Relaxed crystal structures

GeS2 (Ibam), relaxed in r2SCAN:
{"group": "Ibam", "cell": {"a": 6.433, "b": 8.978, "c": 5.885}, "sites": [["Ge", "4a", 0, 0, 0.25], ["S", "8j", 0.1899, 0.1277, 0]]}

SnS2 (Ibam), relaxed in r2SCAN+rVV10:
{"group": "Ibam", "cell": {"a": 6.324, "b": 8.541, "c": 6.447}, "sites": [["Sn", "4a", 0, 0, 0.25], ["S", "8j", 0.2159, 0.1381, 0]]}

Cs2S (I4/mcm), relaxed in r2SCAN+rVV10:
{"group": "I4/mcm", "cell": {"a": 7.538, "c": 8.77}, "sites": [["Cs", "8h", 0.1878, 0.6878, 0], ["S", "4a", 0, 0, 0.25]]}

HfS2 (Ibam), relaxed in r2SCAN+rVV10:
{"group": "Ibam", "cell": {"a": 6.846, "b": 7.437, "c": 6.633}, "sites": [["Hf", "4a", 0, 0, 0.25], ["S", "8j", 0.1884, 0.1598, 0]]}
